Relaxed surfaces of GdYO2 (P63/mmc)

Miller indices refer to the conventional cell with roughly a = 3.6 Å, c = 13.1 Å. A slab's termination, or an adsorbate's site, needn't be the most stable one. Unless it was free, the lattice is the bulk crystal's, which may come from another functional.

A (10-12) slab with O2 beyond the crystal's formula (Gd16O34Y16), relaxed in r2SCAN:
66
Lattice="7.183 0 0 0 14.5088 0 0 0 28.47" pbc="T T F"
O 3.601 7.171 8.616
Gd 1.911 8.369 9.265
Gd 5.293 8.371 9.259
O 1.839 3.975 9.782
O 5.368 3.977 9.785
Y 3.603 5.37 10.022
Gd 1.811 1.834 10.248
Y 0.013 5.169 10.218
Gd 5.395 1.841 10.27
Y 1.789 12.333 10.297
Y 5.416 12.337 10.302
O 5.519 6.763 10.647
O 1.689 6.763 10.656
O 1.718 10.031 10.819
O 5.489 10.025 10.821
O 1.803 14.339 11.32
O 5.402 14.337 11.319
O 3.6 12.135 11.465
O 0.013 12.169 11.52
Gd 3.602 9.877 12.074
Gd 0.013 9.946 12.244
O 3.601 5.235 12.293
O 0.015 5.182 12.399
Y 0.017 14.048 12.799
Y 3.596 14.057 12.777
Y 1.812 6.522 12.932
Y 5.394 6.531 12.914
O 3.599 7.977 13.237
Gd 0.028 3.173 13.341
Gd 3.595 3.206 13.263
O 0.015 7.973 13.265
O 1.819 13.462 14.138
O 5.386 13.495 14.11
O 3.59 1.244 14.342
O 0.023 1.211 14.369
Gd 5.381 11.533 15.139
O 1.81 6.729 15.243
O 5.394 6.733 15.215
Gd 1.815 11.499 15.217
Y 3.597 8.184 15.548
Y 0.015 8.175 15.566
Y 1.813 0.649 15.703
Y 5.392 0.657 15.68
O 5.395 9.524 16.081
Gd 5.396 4.76 16.236
O 1.808 9.471 16.188
Gd 1.807 4.829 16.406
O 5.396 2.537 16.96
O 1.809 2.571 17.015
O 0.007 0.369 17.161
O 3.607 0.367 17.16
O 3.692 4.675 17.661
O 7.103 4.68 17.659
O 3.72 7.943 17.824
O 7.073 7.943 17.833
Y 3.62 2.373 18.182
Y 7.176 2.369 18.177
Gd 0.014 12.865 18.21
Gd 3.598 12.872 18.232
Y 5.396 9.537 18.261
Y 1.807 9.336 18.458
O 0.041 10.728 18.694
O 3.57 10.731 18.698
Gd 0.116 6.334 19.221
Gd 3.498 6.337 19.215
O 1.808 7.534 19.864

A (10-12) slab with GdY beyond the crystal's formula (Gd16O30Y16), relaxed in r2SCAN:
62
Lattice="7.183 0 0 0 14.5088 0 0 0 26.6832" pbc="T T F"
Gd 0.016 7.112 8.408
Gd 3.607 7.225 8.387
O 3.608 2.654 8.885
Gd 0.016 0.152 9.231
Y 1.894 3.992 9.233
Y 5.32 3.992 9.23
Gd 3.605 0.504 9.349
Y 0.01 10.949 9.367
Y 3.609 11.051 9.381
O 0.014 5.33 9.653
O 3.608 5.429 9.65
O 0 8.655 10.007
O 3.62 8.701 10.002
O 0.023 12.962 10.491
O 3.596 13.005 10.49
O 1.81 10.813 10.556
O 5.401 10.828 10.574
Gd 1.814 8.613 11.314
O 1.838 3.928 11.4
O 5.375 3.93 11.398
Gd 5.399 8.633 11.351
Y 1.822 12.643 11.936
Y 5.39 12.682 11.925
Y 0.011 5.193 12.007
Y 3.611 5.216 12.047
Gd 1.802 1.863 12.29
Gd 5.409 1.866 12.299
O 1.804 6.641 12.347
O 5.408 6.649 12.357
O 0.002 12.147 13.287
O 3.618 12.161 13.299
O 1.798 14.428 13.379
O 5.415 14.443 13.391
O 0.008 5.432 14.321
O 3.612 5.44 14.331
Gd 0.007 10.215 14.38
Gd 3.614 10.218 14.389
Y 1.805 6.865 14.631
Y 5.406 6.887 14.672
Y 3.595 13.947 14.742
Y 0.026 13.908 14.753
Gd 0.018 3.448 15.328
O 0.041 8.15 15.28
O 3.578 8.152 15.278
Gd 3.603 3.468 15.365
O 0.015 1.253 16.105
O 3.606 1.268 16.122
O 1.82 13.585 16.188
O 5.393 13.628 16.188
O 1.796 3.379 16.677
O 5.416 3.426 16.671
O 1.808 6.651 17.028
O 5.402 6.75 17.025
Y 1.807 1.03 17.298
Y 5.406 1.132 17.311
Gd 1.812 11.577 17.33
Y 0.096 8.089 17.449
Y 3.522 8.089 17.446
Gd 5.4 11.929 17.448
O 1.809 9.426 17.792
Gd 1.81 4.855 18.291
Gd 5.401 4.968 18.27

A (10-12) slab with GdY beyond the crystal's formula (Gd16O30Y16), relaxed in r2SCAN:
62
Lattice="3.5915 0 0 0 29.0176 0 0 0 26.6832" pbc="T T F"
Gd 0 7.131 8.459
Gd 0 21.669 8.475
O 0 2.515 8.79
O 0 17.206 8.891
Y 1.796 3.784 9.169
Gd 0 0.398 9.33
Y 1.796 18.423 9.318
Y 0 11.123 9.37
Gd 0 15.056 9.375
Y 0 25.503 9.408
O 0 5.289 9.505
O 0 19.976 9.765
O 0 23.208 10.057
O 0 13.078 10.445
O 1.796 10.893 10.537
O 0 27.483 10.483
O 1.796 25.328 10.586
Gd 1.796 8.635 11.237
O 1.796 3.908 11.356
Gd 1.796 23.137 11.389
O 1.796 18.437 11.53
Y 0 5.311 11.857
Y 1.796 12.778 11.873
Y 1.796 27.184 11.923
Y 0 19.772 12.085
Gd 1.796 1.873 12.332
O 1.796 6.683 12.31
Gd 1.796 16.405 12.495
O 1.796 21.195 12.463
O 0 12.149 13.196
O 0 26.653 13.283
O 1.796 28.939 13.391
O 1.796 14.425 13.479
O 0 5.379 14.211
Gd 0 10.169 14.18
Gd 0 24.701 14.343
O 0 19.891 14.364
Y 1.796 6.802 14.589
Y 0 13.796 14.801
Y 1.796 21.263 14.817
Y 0 28.408 14.751
O 0 8.137 15.145
Gd 0 3.437 15.285
O 0 22.666 15.319
Gd 0 17.939 15.437
O 0 1.246 16.088
O 0 15.681 16.137
O 1.796 13.497 16.229
O 1.796 28.109 16.191
O 1.796 3.367 16.617
O 1.796 6.598 16.909
O 1.796 21.285 17.17
Y 1.796 1.071 17.266
Gd 1.796 11.519 17.3
Y 1.796 15.452 17.304
Gd 1.796 26.176 17.344
Y 0 8.151 17.356
Y 0 22.79 17.506
O 1.796 9.368 17.783
O 1.796 24.059 17.885
Gd 1.796 4.905 18.199
Gd 1.796 19.443 18.216

A (10-12) slab with GdY beyond the crystal's formula (Gd8O14Y8), relaxed in r2SCAN:
30
Lattice="3.5915 0 0 0 14.5088 0 0 0 24.8085" pbc="T T F"
Gd 0 4.459 7.596
O 0 14.414 7.871
Y 1.796 1.123 8.332
Gd 0 12.29 8.408
Y 0 8.395 8.461
O 0 2.647 8.678
O 0 10.349 9.541
O 1.796 8.176 9.63
Gd 1.796 5.962 10.401
O 1.796 1.246 10.537
Y 0 2.654 11.022
Y 1.796 10.059 10.964
O 1.796 4.023 11.482
Gd 1.796 13.727 11.514
O 0 9.459 12.303
O 1.796 11.75 12.511
O 0 2.677 13.332
Gd 0 7.482 13.3
Y 1.796 4.047 13.789
Y 0 11.15 13.851
O 0 5.453 14.276
Gd 0 0.737 14.411
O 0 13.034 15.184
O 1.796 10.86 15.275
O 1.796 4.05 16.134
Gd 1.796 8.917 16.404
Y 1.796 12.815 16.353
Y 0 5.574 16.481
O 1.796 6.793 16.94
Gd 1.796 2.239 17.219
